Relaxed structures from a DFT study of a neutral As atom on Si's site in clean Si(001)-2×1, with its top layer of P

They can include metastable forms and reference structures, such as a clean host or a free molecule. Learned potentials proposed many of the starting structures, and made any amorphous part.

A slab (AsH32P16Si207, net moment 1 μB), relaxed in r2SCAN+rVV10 with the first 64 atoms held:
256
Lattice="15.3748 0 0 0 15.3748 0 0 0 32.5" pbc="T T F"
H 1.133 1.922 6
H 2.711 1.922 6
H 4.977 1.922 6
H 6.554 1.922 6
H 8.82 1.922 6
H 10.398 1.922 6
H 12.664 1.922 6
H 14.242 1.922 6
H 1.133 5.766 6
H 2.711 5.766 6
H 4.977 5.766 6
H 6.554 5.766 6
H 8.82 5.766 6
H 10.398 5.766 6
H 12.664 5.766 6
H 14.242 5.766 6
H 1.133 9.609 6
H 2.711 9.609 6
H 4.977 9.609 6
H 6.554 9.609 6
H 8.82 9.609 6
H 10.398 9.609 6
H 12.664 9.609 6
H 14.242 9.609 6
H 1.133 13.453 6
H 2.711 13.453 6
H 4.977 13.453 6
H 6.554 13.453 6
H 8.82 13.453 6
H 10.398 13.453 6
H 12.664 13.453 6
H 14.242 13.453 6
Si 0 1.922 6.968
Si 3.844 1.922 6.968
Si 7.687 1.922 6.968
Si 11.531 1.922 6.968
Si 0 5.766 6.968
Si 3.844 5.766 6.968
Si 7.687 5.766 6.968
Si 11.531 5.766 6.968
Si 0 9.609 6.968
Si 3.844 9.609 6.968
Si 7.687 9.609 6.968
Si 11.531 9.609 6.968
Si 0 13.453 6.968
Si 3.844 13.453 6.968
Si 7.687 13.453 6.968
Si 11.531 13.453 6.968
Si 0 0 8.327
Si 3.844 0 8.327
Si 7.687 0 8.327
Si 11.531 0 8.327
Si 0 3.844 8.327
Si 3.844 3.844 8.327
Si 7.687 3.844 8.327
Si 11.531 3.844 8.327
Si 0 7.687 8.327
Si 3.844 7.687 8.327
Si 7.687 7.687 8.327
Si 11.531 7.687 8.327
Si 0 11.531 8.327
Si 3.844 11.531 8.327
Si 7.687 11.531 8.327
Si 11.531 11.531 8.327
Si 1.922 0 9.68
Si 5.766 0 9.69
Si 9.609 0 9.679
Si 13.453 0.001 9.689
Si 1.922 3.844 9.679
Si 5.766 3.844 9.689
Si 9.609 3.844 9.679
Si 13.453 3.844 9.689
Si 1.922 7.687 9.679
Si 5.766 7.687 9.689
Si 9.609 7.687 9.679
Si 13.453 7.687 9.689
Si 1.922 11.532 9.68
Si 5.766 11.531 9.69
Si 9.609 11.531 9.679
Si 13.453 11.531 9.689
Si 1.922 1.923 11.033
Si 9.61 1.922 11.033
Si 1.922 5.766 11.033
Si 9.61 5.766 11.033
Si 1.922 9.608 11.033
Si 9.61 9.609 11.033
Si 1.92 13.453 11.036
Si 9.61 13.453 11.033
Si 5.766 1.922 11.052
Si 13.453 1.923 11.052
Si 5.766 5.766 11.052
Si 13.453 5.766 11.052
Si 5.766 9.609 11.052
Si 13.453 9.608 11.052
Si 5.766 13.453 11.052
Si 13.451 13.453 11.051
Si 0.011 1.924 12.401
Si 3.833 1.923 12.4
Si 7.699 1.923 12.401
Si 11.52 1.923 12.401
Si 0.011 5.765 12.401
Si 3.833 5.765 12.401
Si 7.699 5.765 12.401
Si 11.52 5.766 12.401
Si 0.011 9.607 12.402
Si 3.833 9.608 12.4
Si 7.699 9.608 12.401
Si 11.52 9.608 12.401
Si 0.006 13.453 12.403
Si 3.833 13.453 12.402
Si 7.699 13.453 12.402
Si 11.52 13.453 12.402
Si 0.014 0.003 13.76
Si 3.828 0.002 13.759
Si 7.706 0.001 13.76
Si 11.514 0.001 13.76
Si 0.017 3.845 13.762
Si 3.827 3.845 13.76
Si 7.706 3.844 13.761
Si 11.514 3.845 13.761
Si 0.016 7.685 13.762
Si 3.827 7.686 13.76
Si 7.706 7.687 13.761
Si 11.514 7.686 13.761
Si 0.014 11.529 13.76
Si 3.828 11.529 13.759
Si 7.706 11.53 13.759
Si 11.514 11.53 13.76
Si 5.768 0.003 15.082
Si 13.45 0.007 15.086
Si 5.766 3.845 15.083
Si 13.452 3.847 15.086
Si 5.766 7.686 15.082
Si 13.452 7.684 15.086
Si 5.768 11.529 15.081
Si 13.45 11.524 15.086
Si 1.921 0 15.151
Si 9.611 0.002 15.155
Si 1.922 3.845 15.156
Si 9.61 3.845 15.157
Si 1.922 7.686 15.156
Si 9.61 7.686 15.157
Si 1.92 11.532 15.15
Si 9.611 11.53 15.155
Si 5.768 1.924 16.427
Si 13.445 1.93 16.436
Si 5.766 5.766 16.428
Si 13.45 5.765 16.435
Si 5.767 9.607 16.427
Si 13.445 9.601 16.435
Si 5.768 13.453 16.421
Si 13.46 13.453 16.418
Si 1.918 1.92 16.524
Si 9.61 1.923 16.531
Si 1.923 5.765 16.534
Si 9.61 5.765 16.533
Si 1.917 9.611 16.523
Si 9.61 9.608 16.531
Si 1.929 13.453 16.524
Si 9.613 13.453 16.526
Si 3.893 1.916 17.827
Si 7.637 1.923 17.838
Si 15.319 1.924 17.836
Si 3.901 5.766 17.842
Si 7.633 5.765 17.84
Si 11.581 5.765 17.849
Si 15.32 5.765 17.841
Si 3.893 9.616 17.826
Si 7.637 9.608 17.838
Si 15.319 9.607 17.836
Si 3.904 13.453 17.834
Si 7.635 13.453 17.83
Si 11.596 13.453 17.824
Si 15.328 13.453 17.827
Si 11.577 1.935 17.853
Si 11.577 9.595 17.852
Si 3.931 0 19.194
Si 3.913 3.832 19.189
Si 7.609 3.845 19.201
Si 15.29 3.843 19.2
Si 11.589 3.859 19.229
Si 3.911 7.701 19.187
Si 7.609 7.686 19.2
Si 11.588 7.672 19.228
Si 15.289 7.688 19.2
Si 3.931 11.532 19.193
Si 7.612 11.533 19.19
Si 11.624 11.533 19.184
Si 15.307 11.534 19.187
Si 7.612 15.373 19.191
Si 11.623 15.372 19.185
Si 15.307 15.372 19.187
Si 1.93 -0.001 20.388
Si 1.918 3.84 20.392
Si 9.584 3.861 20.444
Si 1.917 7.691 20.392
Si 9.584 7.668 20.443
Si 1.931 11.533 20.388
Si 9.622 11.537 20.368
Si 9.622 15.368 20.369
Si 5.774 0.002 20.711
Si 5.759 3.816 20.696
Si 13.449 3.844 20.722
Si 5.757 7.717 20.693
Si 13.448 7.687 20.721
Si 5.773 11.531 20.71
Si 13.468 11.536 20.699
Si 13.468 15.369 20.698
Si 1.937 1.918 21.676
Si 9.627 1.9 21.67
Si 1.91 5.766 21.671
Si 1.936 9.613 21.676
Si 9.626 9.63 21.668
Si 1.935 13.453 21.675
Si 9.626 13.452 21.658
Si 9.548 5.765 21.785
Si 5.702 5.769 22.037
Si 13.473 1.907 22.123
Si 13.438 5.766 22.144
Si 5.793 9.621 22.148
Si 13.472 9.622 22.123
Si 5.781 13.453 22.127
Si 13.468 13.452 22.122
Si 5.796 1.911 22.15
Si 0.235 1.916 23.241
Si 3.64 1.917 23.241
Si 11.337 1.881 23.228
Si 0.215 5.766 23.247
Si 3.615 5.766 23.231
Si 0.234 9.616 23.24
Si 3.638 9.614 23.241
Si 11.334 9.647 23.228
Si 0.233 13.453 23.24
Si 3.638 13.453 23.241
Si 7.931 13.452 23.23
Si 11.326 13.451 23.228
Si 7.959 1.841 23.265
Si 11.302 5.764 23.306
Si 7.956 9.688 23.26
As 7.793 5.767 23.403
P 0.781 3.841 24.514
P 3.079 3.845 24.509
P 10.806 3.753 24.53
P 0.78 7.691 24.514
P 3.078 7.687 24.509
P 10.8 7.773 24.529
P 0.784 11.534 24.517
P 3.082 11.533 24.516
P 8.482 11.579 24.52
P 10.784 11.552 24.514
P 8.484 15.322 24.522
P 0.785 15.372 24.517
P 3.083 15.373 24.515
P 10.785 15.35 24.514
P 8.567 3.612 24.641
P 8.556 7.91 24.63

A slab (AsH32P16Si207, net moment 1 μB), relaxed in r2SCAN+rVV10 with the first 64 atoms held:
256
Lattice="15.3748 0 0 0 15.3748 0 0 0 32.5" pbc="T T F"
H 1.133 1.922 6
H 2.711 1.922 6
H 4.977 1.922 6
H 6.554 1.922 6
H 8.82 1.922 6
H 10.398 1.922 6
H 12.664 1.922 6
H 14.242 1.922 6
H 1.133 5.766 6
H 2.711 5.766 6
H 4.977 5.766 6
H 6.554 5.766 6
H 8.82 5.766 6
H 10.398 5.766 6
H 12.664 5.766 6
H 14.242 5.766 6
H 1.133 9.609 6
H 2.711 9.609 6
H 4.977 9.609 6
H 6.554 9.609 6
H 8.82 9.609 6
H 10.398 9.609 6
H 12.664 9.609 6
H 14.242 9.609 6
H 1.133 13.453 6
H 2.711 13.453 6
H 4.977 13.453 6
H 6.554 13.453 6
H 8.82 13.453 6
H 10.398 13.453 6
H 12.664 13.453 6
H 14.242 13.453 6
Si 0 1.922 6.968
Si 3.844 1.922 6.968
Si 7.687 1.922 6.968
Si 11.531 1.922 6.968
Si 0 5.766 6.968
Si 3.844 5.766 6.968
Si 7.687 5.766 6.968
Si 11.531 5.766 6.968
Si 0 9.609 6.968
Si 3.844 9.609 6.968
Si 7.687 9.609 6.968
Si 11.531 9.609 6.968
Si 0 13.453 6.968
Si 3.844 13.453 6.968
Si 7.687 13.453 6.968
Si 11.531 13.453 6.968
Si 0 0 8.327
Si 3.844 0 8.327
Si 7.687 0 8.327
Si 11.531 0 8.327
Si 0 3.844 8.327
Si 3.844 3.844 8.327
Si 7.687 3.844 8.327
Si 11.531 3.844 8.327
Si 0 7.687 8.327
Si 3.844 7.687 8.327
Si 7.687 7.687 8.327
Si 11.531 7.687 8.327
Si 0 11.531 8.327
Si 3.844 11.531 8.327
Si 7.687 11.531 8.327
Si 11.531 11.531 8.327
Si 1.922 0 9.679
Si 5.766 0 9.69
Si 9.609 0 9.679
Si 13.453 0 9.689
Si 1.922 3.844 9.679
Si 5.766 3.844 9.689
Si 9.609 3.843 9.679
Si 13.453 3.844 9.69
Si 1.922 7.688 9.679
Si 5.766 7.687 9.689
Si 9.609 7.688 9.679
Si 13.453 7.688 9.69
Si 1.922 11.531 9.679
Si 5.766 11.531 9.689
Si 9.609 11.531 9.679
Si 13.453 11.531 9.689
Si 1.922 1.922 11.033
Si 9.609 1.922 11.033
Si 1.922 5.766 11.033
Si 9.609 5.765 11.033
Si 1.922 9.61 11.033
Si 9.609 9.609 11.033
Si 1.923 13.453 11.033
Si 9.609 13.453 11.033
Si 5.766 1.922 11.052
Si 13.453 1.921 11.052
Si 5.766 5.766 11.052
Si 13.453 5.766 11.052
Si 5.766 9.609 11.052
Si 13.453 9.61 11.052
Si 5.766 13.453 11.053
Si 13.453 13.453 11.051
Si 0.011 1.921 12.401
Si 3.833 1.921 12.402
Si 7.699 1.922 12.401
Si 11.52 1.921 12.401
Si 0.011 5.766 12.401
Si 3.832 5.765 12.401
Si 7.699 5.766 12.401
Si 11.52 5.765 12.401
Si 0.011 9.61 12.401
Si 3.833 9.609 12.401
Si 7.699 9.61 12.402
Si 11.52 9.61 12.401
Si 0.011 13.453 12.4
Si 3.833 13.453 12.402
Si 7.698 13.453 12.402
Si 11.519 13.453 12.4
Si 0.018 -0.001 13.76
Si 3.827 0 13.762
Si 7.704 0.001 13.762
Si 11.513 -0.001 13.76
Si 0.017 3.844 13.76
Si 3.826 3.844 13.76
Si 7.706 3.844 13.76
Si 11.514 3.843 13.76
Si 0.017 7.688 13.76
Si 3.825 7.687 13.76
Si 7.706 7.687 13.76
Si 11.514 7.687 13.76
Si 0.018 11.533 13.76
Si 3.827 11.531 13.762
Si 7.705 11.531 13.762
Si 11.513 11.532 13.76
Si 5.766 0 15.085
Si 5.766 3.843 15.081
Si 13.453 3.844 15.082
Si 5.765 7.688 15.081
Si 13.453 7.687 15.082
Si 5.766 11.531 15.085
Si 13.453 11.533 15.081
Si 13.453 15.373 15.081
Si 1.922 -0.001 15.156
Si 9.609 -0.001 15.156
Si 1.921 3.842 15.155
Si 9.61 3.842 15.155
Si 1.921 7.689 15.155
Si 9.61 7.689 15.155
Si 1.922 11.532 15.155
Si 9.609 11.532 15.156
Si 5.766 1.924 16.429
Si 13.453 1.92 16.423
Si 5.766 5.766 16.423
Si 13.453 5.766 16.425
Si 5.765 9.607 16.429
Si 13.453 9.611 16.423
Si 5.766 13.453 16.43
Si 13.453 13.453 16.428
Si 1.92 1.921 16.53
Si 9.612 1.921 16.53
Si 1.918 5.766 16.527
Si 9.613 5.765 16.527
Si 1.919 9.61 16.53
Si 9.611 9.61 16.531
Si 1.923 13.453 16.531
Si 9.608 13.453 16.531
Si 3.899 1.92 17.838
Si 7.633 1.919 17.838
Si 11.59 1.92 17.835
Si 15.317 1.919 17.835
Si 3.896 5.766 17.829
Si 7.635 5.765 17.83
Si 11.587 5.766 17.837
Si 15.319 5.765 17.837
Si 3.898 9.612 17.837
Si 7.632 9.61 17.838
Si 11.589 9.611 17.835
Si 15.316 9.611 17.835
Si 3.899 13.453 17.841
Si 7.633 13.452 17.841
Si 11.584 13.454 17.837
Si 15.322 13.452 17.837
Si 3.924 0.002 19.201
Si 7.609 0.001 19.201
Si 11.611 0 19.196
Si 15.296 -0.001 19.196
Si 3.911 3.849 19.191
Si 7.62 3.847 19.191
Si 11.618 3.842 19.193
Si 15.288 3.841 19.192
Si 3.911 7.685 19.19
Si 7.62 7.682 19.191
Si 11.618 7.69 19.193
Si 15.288 7.69 19.193
Si 3.923 11.53 19.201
Si 7.608 11.529 19.201
Si 11.61 11.532 19.196
Si 15.295 11.531 19.196
Si 1.922 0 20.392
Si 9.611 0.002 20.393
Si 1.912 3.835 20.387
Si 9.618 3.836 20.388
Si 1.913 7.695 20.387
Si 9.619 7.695 20.389
Si 1.92 11.53 20.392
Si 9.61 11.531 20.393
Si 5.767 0.004 20.715
Si 5.766 3.793 20.671
Si 13.454 3.845 20.713
Si 5.764 7.739 20.671
Si 13.453 7.686 20.713
Si 5.765 11.528 20.715
Si 13.453 11.533 20.708
Si 13.453 15.373 20.708
Si 1.881 5.765 21.649
Si 1.92 1.92 21.68
Si 9.611 1.921 21.682
Si 9.65 5.766 21.651
Si 1.921 9.61 21.681
Si 9.612 9.611 21.681
Si 1.923 13.452 21.674
Si 9.609 13.454 21.674
Si 5.766 1.921 22.15
Si 13.453 1.919 22.124
Si 13.454 5.765 22.137
Si 5.766 9.61 22.15
Si 13.454 9.612 22.124
Si 5.766 13.453 22.137
Si 13.453 13.453 22.13
As 5.765 5.766 22.15
Si 0.214 1.918 23.243
Si 11.319 1.917 23.243
Si 0.217 5.766 23.241
Si 11.315 5.765 23.241
Si 0.214 9.614 23.243
Si 11.319 9.613 23.244
Si 0.223 13.453 23.24
Si 3.619 13.452 23.244
Si 7.913 13.454 23.245
Si 11.309 13.453 23.24
Si 3.617 1.923 23.25
Si 7.914 1.924 23.254
Si 3.506 5.767 23.268
Si 8.028 5.764 23.273
Si 3.619 9.608 23.252
Si 7.915 9.607 23.252
P 0.761 3.843 24.511
P 3.057 3.847 24.532
P 8.48 3.849 24.537
P 10.776 3.842 24.51
P 0.759 7.689 24.51
P 3.055 7.682 24.534
P 8.478 7.684 24.535
P 10.774 7.688 24.511
P 0.77 11.536 24.513
P 3.067 11.534 24.517
P 8.466 11.534 24.518
P 10.763 11.535 24.512
P 0.77 15.371 24.512
P 3.066 15.372 24.517
P 8.465 15.372 24.518
P 10.762 15.37 24.513

A slab (AsH32P16Si207, net moment 1 μB), relaxed in r2SCAN+rVV10 with the first 64 atoms held:
256
Lattice="15.3748 0 0 0 15.3748 0 0 0 32.5" pbc="T T F"
H 1.133 1.922 6
H 2.711 1.922 6
H 4.977 1.922 6
H 6.554 1.922 6
H 8.82 1.922 6
H 10.398 1.922 6
H 12.664 1.922 6
H 14.242 1.922 6
H 1.133 5.766 6
H 2.711 5.766 6
H 4.977 5.766 6
H 6.554 5.766 6
H 8.82 5.766 6
H 10.398 5.766 6
H 12.664 5.766 6
H 14.242 5.766 6
H 1.133 9.609 6
H 2.711 9.609 6
H 4.977 9.609 6
H 6.554 9.609 6
H 8.82 9.609 6
H 10.398 9.609 6
H 12.664 9.609 6
H 14.242 9.609 6
H 1.133 13.453 6
H 2.711 13.453 6
H 4.977 13.453 6
H 6.554 13.453 6
H 8.82 13.453 6
H 10.398 13.453 6
H 12.664 13.453 6
H 14.242 13.453 6
Si 0 1.922 6.968
Si 3.844 1.922 6.968
Si 7.687 1.922 6.968
Si 11.531 1.922 6.968
Si 0 5.766 6.968
Si 3.844 5.766 6.968
Si 7.687 5.766 6.968
Si 11.531 5.766 6.968
Si 0 9.609 6.968
Si 3.844 9.609 6.968
Si 7.687 9.609 6.968
Si 11.531 9.609 6.968
Si 0 13.453 6.968
Si 3.844 13.453 6.968
Si 7.687 13.453 6.968
Si 11.531 13.453 6.968
Si 0 0 8.327
Si 3.844 0 8.327
Si 7.687 0 8.327
Si 11.531 0 8.327
Si 0 3.844 8.327
Si 3.844 3.844 8.327
Si 7.687 3.844 8.327
Si 11.531 3.844 8.327
Si 0 7.687 8.327
Si 3.844 7.687 8.327
Si 7.687 7.687 8.327
Si 11.531 7.687 8.327
Si 0 11.531 8.327
Si 3.844 11.531 8.327
Si 7.687 11.531 8.327
Si 11.531 11.531 8.327
Si 1.922 -0.001 9.679
Si 5.766 0 9.69
Si 9.609 0 9.679
Si 13.453 0 9.69
Si 1.922 3.844 9.679
Si 5.766 3.844 9.69
Si 9.609 3.844 9.679
Si 13.453 3.844 9.69
Si 1.922 7.687 9.679
Si 5.766 7.688 9.69
Si 9.609 7.688 9.679
Si 13.453 7.688 9.69
Si 1.922 11.532 9.679
Si 5.766 11.531 9.69
Si 9.609 11.531 9.679
Si 13.453 11.531 9.69
Si 1.922 1.921 11.032
Si 9.609 1.922 11.032
Si 1.922 5.766 11.032
Si 9.609 5.766 11.032
Si 1.922 9.61 11.032
Si 9.609 9.609 11.032
Si 1.922 13.453 11.034
Si 9.609 13.453 11.033
Si 5.765 1.922 11.052
Si 13.453 1.922 11.052
Si 5.765 5.766 11.052
Si 13.453 5.766 11.052
Si 5.765 9.609 11.052
Si 13.453 9.609 11.052
Si 5.765 13.453 11.053
Si 13.453 13.453 11.053
Si 0.012 1.921 12.401
Si 3.831 1.921 12.401
Si 7.699 1.921 12.401
Si 11.519 1.921 12.401
Si 0.012 5.766 12.401
Si 3.832 5.766 12.401
Si 7.699 5.766 12.401
Si 11.519 5.765 12.401
Si 0.012 9.61 12.401
Si 3.831 9.61 12.401
Si 7.699 9.61 12.401
Si 11.519 9.61 12.401
Si 0.011 13.453 12.403
Si 3.832 13.453 12.403
Si 7.699 13.453 12.402
Si 11.519 13.453 12.402
Si 0.018 0.001 13.761
Si 3.825 0.001 13.761
Si 7.705 0 13.761
Si 11.513 0 13.761
Si 0.02 3.843 13.759
Si 3.824 3.843 13.759
Si 7.705 3.844 13.759
Si 11.514 3.843 13.759
Si 0.02 7.688 13.759
Si 3.824 7.688 13.759
Si 7.705 7.688 13.759
Si 11.514 7.688 13.759
Si 0.019 11.53 13.761
Si 3.825 11.53 13.761
Si 7.705 11.531 13.761
Si 11.513 11.531 13.761
Si 5.766 0.001 15.081
Si 13.453 0 15.081
Si 5.764 3.842 15.078
Si 13.454 3.842 15.078
Si 5.764 7.689 15.078
Si 13.454 7.689 15.078
Si 5.766 11.531 15.081
Si 13.453 11.531 15.081
Si 1.922 -0.001 15.158
Si 9.609 -0.001 15.157
Si 1.922 3.843 15.157
Si 9.609 3.842 15.154
Si 1.922 7.688 15.157
Si 9.609 7.689 15.154
Si 1.922 11.532 15.158
Si 9.609 11.532 15.157
Si 5.763 1.923 16.424
Si 13.456 1.923 16.425
Si 5.759 5.766 16.417
Si 13.46 5.765 16.417
Si 5.763 9.608 16.425
Si 13.455 9.608 16.424
Si 5.763 13.453 16.423
Si 13.455 13.453 16.423
Si 1.922 1.922 16.531
Si 9.609 1.922 16.531
Si 1.922 5.766 16.531
Si 9.609 5.766 16.526
Si 1.922 9.609 16.531
Si 9.609 9.609 16.531
Si 1.922 13.453 16.533
Si 9.609 13.453 16.533
Si 3.899 1.92 17.836
Si 7.632 1.917 17.833
Si 11.587 1.918 17.833
Si 15.32 1.92 17.836
Si 3.899 5.765 17.835
Si 7.626 5.766 17.822
Si 11.592 5.766 17.822
Si 15.319 5.766 17.835
Si 3.899 9.611 17.836
Si 7.632 9.614 17.833
Si 11.587 9.614 17.833
Si 15.32 9.611 17.836
Si 3.9 13.453 17.836
Si 7.628 13.453 17.832
Si 11.591 13.453 17.832
Si 15.318 13.453 17.836
Si 3.924 -0.001 19.196
Si 15.294 -0.001 19.197
Si 3.921 3.844 19.193
Si 7.583 3.849 19.184
Si 11.636 3.85 19.184
Si 15.297 3.843 19.192
Si 3.921 7.688 19.192
Si 7.582 7.681 19.184
Si 11.636 7.682 19.184
Si 15.298 7.687 19.193
Si 3.924 11.532 19.197
Si 7.599 11.533 19.194
Si 11.62 11.534 19.195
Si 15.294 11.532 19.196
Si 7.599 15.372 19.195
Si 11.619 15.373 19.194
Si 9.609 3.789 20.327
Si 9.609 7.742 20.327
Si 1.922 -0.001 20.385
Si 1.922 3.842 20.387
Si 1.922 7.689 20.387
Si 1.922 11.532 20.385
Si 9.609 11.538 20.369
Si 9.609 15.368 20.369
Si 5.757 3.836 20.71
Si 13.461 3.836 20.711
Si 5.757 7.695 20.71
Si 13.461 7.695 20.71
Si 5.763 11.534 20.711
Si 13.456 11.534 20.711
Si 5.763 15.372 20.711
Si 13.455 15.372 20.711
As 9.609 5.766 21.623
Si 1.922 1.92 21.667
Si 9.609 1.907 21.662
Si 1.922 5.766 21.665
Si 1.922 9.611 21.667
Si 9.609 9.624 21.662
Si 1.922 13.453 21.669
Si 9.609 13.453 21.662
Si 5.762 1.918 22.131
Si 13.456 1.918 22.131
Si 5.751 5.765 22.113
Si 13.467 5.766 22.113
Si 5.762 9.613 22.131
Si 13.457 9.613 22.131
Si 5.766 13.453 22.132
Si 13.452 13.453 22.132
Si 0.227 1.919 23.237
Si 3.616 1.92 23.237
Si 7.913 1.911 23.224
Si 11.305 1.912 23.224
Si 0.229 5.766 23.242
Si 3.615 5.765 23.242
Si 0.227 9.611 23.238
Si 3.617 9.612 23.237
Si 7.914 9.619 23.224
Si 11.305 9.62 23.224
Si 0.224 13.454 23.237
Si 3.62 13.452 23.237
Si 7.914 13.453 23.232
Si 11.305 13.452 23.232
Si 7.89 5.766 23.256
Si 11.328 5.765 23.256
P 0.773 0 24.508
P 3.07 -0.001 24.508
P 8.461 0.003 24.496
P 10.756 0.002 24.495
P 0.774 3.843 24.509
P 3.071 3.841 24.51
P 8.464 3.852 24.473
P 10.754 3.85 24.474
P 0.773 7.69 24.51
P 3.07 7.689 24.509
P 8.464 7.681 24.474
P 10.754 7.68 24.473
P 0.774 11.532 24.508
P 3.071 11.531 24.508
P 8.462 11.529 24.495
P 10.758 11.528 24.496
